Relaxed structures: Pnma LaBO3(101) on I-43d Bi4Si3O12(100)

2 cells of LaBO3(101) on 1 of Bi4Si3O12(100), with [10-1] along [001]; the film is strained by +1.6% and +0.2% in the plane and −0.5% along its normal. The learned potential PET-MAD placed the film on the substrate, for up to three pairs of terminations. DFT then relaxed up to 6 Å on each side of the interface, with the rest of the substrate held and the rest of the film rigid, and the same atoms of each slab alone.

The interface (32 B, 32 Bi, 32 La, 192 O and 24 Si atoms), relaxed in r2SCAN+rVV10:
312
Lattice="10.2388 0 0 0 10.2388 0 0 0 53.76" pbc="T T F"
O 5.059 0.026 6.902
O 3.492 2.33 6.862
Si 4.612 1.431 7.563
O 4.052 5.006 8.009
O 1.182 4.825 8.127
Bi 3.845 8.925 8.129
O 5.817 2.278 8.318
Bi 1.823 2.095 8.375
O 9.797 1.547 8.762
Si 2.65 5.071 8.806
O 5.632 8.186 8.769
O 3.74 0.775 8.871
O 8.189 3.725 9.122
Bi 5.773 4.239 9.118
O 7.503 6.41 9.448
Bi 9.572 5.408 9.5
O 2.654 6.431 9.676
Si 9.009 2.445 9.798
O 2.712 3.661 9.761
Si 6.514 7.585 9.975
O 3.141 9.016 10.386
O 1.729 1.225 10.559
O 7.296 8.872 10.665
Bi 5.981 0.85 10.809
O 8.119 1.488 10.791
O 10.002 3.43 10.779
Bi 9.396 9.433 10.868
O 5.53 6.952 11.142
O 5.628 3.016 11.245
Si 2.539 0.011 11.269
O 9.674 7.285 11.304
Bi 3.343 6.974 11.604
Bi 1.866 3.362 11.774
O 1.183 5.471 11.907
O 3.84 4.78 12.036
O 3.794 0.629 12.138
O 1.363 9.544 12.192
Si 5.085 3.884 12.539
Si 0.015 6.396 12.541
O 6.462 0.614 12.92
O 8.897 9.624 12.92
O 6.337 4.734 13.149
O 9.021 5.505 13.149
Bi 8.508 3.389 13.364
Bi 6.85 6.85 13.364
Si 7.679 0 13.815
O 4.505 2.945 13.752
O 0.614 7.294 13.752
O 0.386 3.174 13.877
O 4.734 7.065 13.877
Bi 4.29 0.829 14.265
Bi 0.829 9.409 14.265
O 2.174 1.342 14.48
O 2.945 8.897 14.48
O 8.293 1.218 14.709
O 7.065 9.021 14.709
Si 1.28 2.56 15.095
Si 3.84 7.679 15.095
O 8.293 3.902 15.48
O 7.065 6.337 15.48
O 2.174 3.777 15.709
O 2.945 6.462 15.709
Bi 4.29 4.29 15.924
Bi 0.829 5.949 15.924
O 0.386 1.945 16.312
O 4.734 8.293 16.312
O 4.505 2.174 16.437
Si 7.679 5.119 16.374
O 0.614 8.065 16.437
Bi 8.508 1.73 16.825
Bi 6.85 8.508 16.825
O 6.337 0.386 17.04
O 9.021 9.853 17.04
O 6.462 4.505 17.269
O 8.897 5.734 17.269
Si 5.119 1.28 17.654
Si 0 8.959 17.654
O 3.777 4.505 18.04
O 1.342 5.734 18.04
O 3.902 0.386 18.268
O 1.218 9.853 18.268
Bi 1.73 1.73 18.484
Bi 3.389 8.508 18.484
O 5.734 2.174 18.872
Si 2.56 5.119 18.934
O 9.624 8.065 18.872
O 9.853 1.945 18.996
O 5.505 8.293 18.996
Bi 5.949 4.29 19.385
Bi 9.409 5.949 19.385
O 8.065 3.777 19.6
O 7.294 6.462 19.6
O 1.945 3.902 19.828
O 3.174 6.337 19.828
Si 8.959 2.56 20.214
Si 6.399 7.679 20.214
O 1.945 1.218 20.599
O 3.174 9.021 20.599
O 8.065 1.342 20.828
O 7.294 8.897 20.828
Bi 5.949 0.829 21.043
Bi 9.409 9.409 21.043
O 9.853 3.174 21.431
O 5.505 7.065 21.431
Si 2.56 0 21.494
O 5.734 2.945 21.556
O 9.624 7.294 21.556
Bi 1.73 3.389 21.944
Bi 3.389 6.85 21.944
O 3.902 4.734 22.159
O 1.218 5.505 22.159
O 3.771 0.598 22.413
O 1.355 9.615 22.374
Si 5.129 3.828 22.748
Si 0.01 6.421 22.814
O 6.375 0.556 23.097
O 8.883 9.636 23.146
O 6.262 4.754 23.448
O 8.974 5.566 23.39
Bi 6.868 6.854 23.643
Bi 8.575 3.408 23.682
O 4.492 2.928 23.951
O 0.659 7.299 24.005
Si 7.619 10.216 23.991
O 0.488 3.351 24.225
Bi 4.221 0.792 24.469
O 4.768 7.042 24.485
Bi 0.847 9.362 24.523
O 2.159 1.384 24.683
O 8.095 1.274 24.846
O 3.063 8.961 24.763
O 6.917 8.989 24.808
Si 1.355 2.618 25.425
Bi 4.053 4.778 25.444
Si 3.909 7.873 25.637
O 7.924 3.719 25.693
O 7.175 6.298 25.854
O 2.44 3.584 26.175
O 9.088 9.683 26.336
O 3.06 6.672 26.411
O 0.363 2.018 26.537
Si 7.232 4.822 26.664
O 4.801 8.612 26.78
O 5.606 4.431 26.93
Bi 8.632 1.576 26.979
Bi 7.099 8.254 26.959
O 1.224 8.729 27.005
Si 10.032 9.223 27.601
Bi 1.187 6.556 27.766
O 8.163 4.882 27.951
O 9.318 7.88 28.223
O 9.821 0.165 28.67
O 6.606 0.037 28.804
O 6.674 2.471 28.972
O 2.288 4.935 28.961
O 6.42 7.574 29.111
B 6.114 1.261 29.225
La 4.401 3.663 29.273
La 4.318 9.076 29.308
B 5.683 6.515 29.611
O 1.759 7.668 29.552
B 1.558 4.034 29.746
O 6.109 5.239 29.72
O 4.886 1.251 29.905
O 2.151 2.832 30.008
O 2.235 9.982 29.977
La 8.192 4.113 30.127
O 4.434 6.814 30.111
B 1.421 8.914 30.133
O 0.385 4.435 30.34
La 8.333 9.057 30.257
O 8.949 1.499 30.937
O 8.854 6.58 30.921
O 0.397 8.936 31.044
La 1.03 1.288 31.557
B 7.811 1.456 31.684
O 4.4 3.848 31.668
La 0.899 6.484 31.756
B 7.781 6.546 31.765
O 4.484 9.127 31.759
O 7.24 0.24 32.025
O 7.133 2.599 32.024
O 7.129 7.712 32.082
O 7.274 5.353 32.192
B 3.217 3.86 32.369
B 3.287 9.065 32.429
La 4.916 1.348 32.506
La 4.89 6.458 32.518
O 2.657 5.068 32.732
O 2.736 7.846 32.771
O 2.686 2.699 32.868
O 2.703 10.216 32.898
O 9.93 0.153 33.687
O 9.93 2.541 33.674
O 9.943 5.279 33.685
O 9.927 7.648 33.683
La 7.73 3.89 34.044
La 7.717 9.066 34.05
B 9.388 1.348 34.09
B 9.373 6.461 34.112
O 5.412 2.722 34.516
O 5.417 5.083 34.519
O 5.412 7.842 34.516
O 5.417 10.203 34.519
O 8.213 1.344 34.833
La 1.453 3.903 34.819
O 8.213 6.463 34.833
La 1.453 9.023 34.819
B 4.822 3.904 34.897
B 4.822 9.023 34.897
O 2.047 1.341 35.513
O 2.047 6.46 35.513
O 3.754 3.905 35.753
O 3.754 9.024 35.753
B 0.981 1.344 36.369
La 4.353 1.343 36.448
O 7.826 3.9 36.432
B 0.981 6.463 36.369
La 4.353 6.462 36.448
O 7.826 9.02 36.432
O 0.392 2.526 36.749
O 0.392 7.646 36.749
O 0.386 0.165 36.751
O 0.386 5.284 36.751
La 8.311 1.343 37.247
B 6.667 3.903 37.159
La 8.311 6.462 37.247
B 6.667 9.022 37.159
O 6.111 2.721 37.584
O 6.115 5.087 37.584
O 6.111 7.84 37.584
O 6.115 10.206 37.584
O 3.09 0.161 38.405
O 3.088 2.526 38.401
O 3.09 5.28 38.405
O 3.088 7.645 38.401
La 0.893 3.902 38.74
La 0.893 9.022 38.74
B 2.534 1.344 38.827
B 2.534 6.463 38.827
O 8.811 2.722 39.236
O 8.816 5.083 39.238
O 8.811 7.842 39.236
O 8.816 10.203 39.238
La 4.853 3.903 39.538
La 4.853 9.023 39.538
O 1.373 1.344 39.553
B 8.221 3.904 39.617
O 1.373 6.463 39.553
B 8.221 9.023 39.617
O 5.447 1.341 40.233
O 5.447 6.46 40.233
O 7.153 3.905 40.473
O 7.153 9.024 40.473
B 4.38 1.344 41.089
B 4.38 6.463 41.089
La 7.752 1.343 41.168
O 0.987 3.9 41.151
La 7.752 6.462 41.168
O 0.987 9.02 41.151
O 3.786 0.165 41.471
O 3.791 2.526 41.469
O 3.786 5.284 41.471
O 3.791 7.646 41.469
La 1.433 1.345 41.947
B 10.066 3.903 41.879
La 1.433 6.464 41.947
B 10.066 9.022 41.879
O 9.521 2.713 42.307
O 9.525 5.094 42.308
O 9.521 7.833 42.307
O 9.525 10.214 42.308
O 6.522 0.158 43.116
O 6.518 2.534 43.112
O 6.522 5.278 43.116
O 6.518 7.653 43.112
La 4.321 3.905 43.422
La 4.321 9.024 43.422
B 5.97 1.346 43.506
B 5.97 6.465 43.506
O 1.975 2.722 43.953
O 1.981 5.088 43.959
O 1.975 7.842 43.953
O 1.981 10.207 43.959
O 4.747 1.345 44.167
O 4.747 6.464 44.167
B 1.392 3.905 44.356
B 1.392 9.025 44.356
La 8.218 3.903 44.458
La 8.218 9.022 44.458
O 0.348 3.907 45.236
O 0.348 9.026 45.236
O 8.969 1.345 45.281
O 8.969 6.465 45.281
La 1.085 1.343 45.81
O 4.463 3.905 45.84
La 1.085 6.463 45.81
O 4.463 9.024 45.84
B 7.723 1.345 45.886
B 7.723 6.464 45.886
O 7.053 0.171 46.099
O 7.052 2.52 46.095
O 7.053 5.29 46.099
O 7.052 7.639 46.095
La 4.888 1.344 46.446
La 4.888 6.464 46.446
B 3.268 3.903 46.573
B 3.268 9.023 46.573
O 2.757 0.007 46.905
O 2.758 2.679 46.898
O 2.757 5.126 46.905
O 2.758 7.798 46.898

The strained slab of Pnma LaBO3(101) alone (32 B, 32 La and 96 O atoms), relaxed in r2SCAN+rVV10:
160
Lattice="10.2388 0 0 0 10.2388 0 0 0 32" pbc="T T F"
O 6.44 0.113 7.083
O 6.437 2.559 7.085
O 6.44 5.232 7.083
O 6.437 7.678 7.085
B 5.928 1.335 7.409
B 5.928 6.454 7.409
La 4.302 3.896 7.526
La 4.302 9.016 7.526
O 2.144 2.723 7.873
O 2.139 5.069 7.869
O 2.145 7.842 7.873
O 2.139 10.188 7.87
O 4.725 1.333 8.128
B 1.476 3.895 8.094
O 4.725 6.453 8.128
B 1.476 9.014 8.094
La 8.108 3.895 8.184
La 8.108 9.014 8.184
O 0.226 3.893 8.692
O 0.226 9.011 8.692
O 8.842 1.334 8.755
O 8.841 6.453 8.755
La 0.978 1.336 9.523
La 0.978 6.456 9.522
B 7.797 1.334 9.637
B 7.796 6.454 9.637
O 4.457 3.894 9.82
O 4.457 9.014 9.82
O 7.214 0.151 10.038
O 7.215 2.518 10.038
O 7.214 5.27 10.038
O 7.214 7.637 10.038
B 3.234 3.894 10.477
B 3.234 9.014 10.477
La 4.879 1.335 10.564
La 4.879 6.454 10.564
O 2.679 2.706 10.86
O 2.679 5.084 10.857
O 2.679 7.825 10.86
O 2.679 10.204 10.858
O 9.912 0.141 11.671
O 9.914 2.527 11.67
O 9.912 5.261 11.671
O 9.913 7.646 11.67
B 9.373 1.335 12.086
La 7.757 3.894 12.053
B 9.373 6.454 12.086
La 7.757 9.013 12.053
O 5.405 2.714 12.522
O 5.411 5.075 12.524
O 5.405 7.833 12.522
O 5.411 10.194 12.524
O 8.206 1.336 12.839
La 1.447 3.895 12.824
O 8.206 6.455 12.839
La 1.447 9.015 12.824
B 4.815 3.896 12.903
B 4.815 9.015 12.903
O 2.041 1.333 13.519
O 2.041 6.452 13.519
O 3.748 3.897 13.758
O 3.748 9.017 13.758
B 0.974 1.336 14.375
O 7.819 3.892 14.437
B 0.974 6.455 14.375
O 7.819 9.011 14.437
La 4.346 1.335 14.454
La 4.346 6.454 14.454
O 0.38 0.157 14.757
O 0.386 2.518 14.755
O 0.38 5.276 14.757
O 0.386 7.638 14.755
B 6.66 3.895 15.165
B 6.66 9.014 15.165
La 8.305 1.335 15.253
La 8.305 6.454 15.253
O 6.105 2.713 15.59
O 6.109 5.079 15.59
O 6.105 7.832 15.59
O 6.109 10.198 15.59
O 3.083 0.153 16.41
O 3.081 2.518 16.407
O 3.083 5.272 16.41
O 3.081 7.637 16.407
La 0.887 3.894 16.745
La 0.887 9.014 16.745
B 2.528 1.336 16.832
B 2.528 6.455 16.832
O 8.805 2.714 17.242
O 8.81 5.075 17.244
O 8.805 7.833 17.242
O 8.81 10.194 17.244
La 4.846 3.895 17.544
La 4.846 9.015 17.544
O 1.367 1.336 17.558
B 8.214 3.896 17.623
O 1.367 6.455 17.558
B 8.214 9.015 17.623
O 5.44 1.333 18.239
O 5.44 6.452 18.239
O 7.147 3.897 18.478
O 7.147 9.017 18.478
B 4.374 1.336 19.095
B 4.374 6.455 19.095
La 7.746 1.335 19.174
O 0.98 3.892 19.157
La 7.746 6.454 19.174
O 0.98 9.011 19.157
O 3.779 0.157 19.477
O 3.785 2.518 19.475
O 3.779 5.276 19.477
O 3.785 7.638 19.475
B 10.06 3.895 19.884
B 10.06 9.014 19.884
La 1.427 1.337 19.953
La 1.427 6.456 19.953
O 9.514 2.705 20.312
O 9.519 5.086 20.314
O 9.514 7.825 20.312
O 9.519 10.206 20.314
O 6.516 0.15 21.122
O 6.511 2.526 21.118
O 6.516 5.27 21.122
O 6.511 7.645 21.118
La 4.314 3.897 21.427
La 4.314 9.016 21.427
B 5.963 1.338 21.511
B 5.963 6.457 21.511
O 1.969 2.714 21.959
O 1.975 5.08 21.964
O 1.969 7.834 21.959
O 1.975 10.199 21.964
O 4.741 1.337 22.172
O 4.741 6.456 22.172
B 1.386 3.897 22.361
B 1.386 9.017 22.361
La 8.211 3.895 22.464
La 8.211 9.014 22.464
O 0.342 3.899 23.241
O 0.342 9.018 23.241
O 8.963 1.337 23.286
O 8.963 6.457 23.286
La 1.079 1.335 23.816
O 4.457 3.897 23.845
La 1.079 6.455 23.816
O 4.457 9.016 23.845
B 7.716 1.337 23.892
B 7.716 6.456 23.892
O 7.047 0.163 24.105
O 7.045 2.512 24.101
O 7.047 5.282 24.105
O 7.045 7.631 24.101
La 4.882 1.336 24.451
La 4.882 6.456 24.451
B 3.261 3.895 24.579
B 3.261 9.014 24.579
O 2.751 2.671 24.904
O 2.751 5.118 24.911
O 2.751 7.79 24.904
O 2.751 10.238 24.911
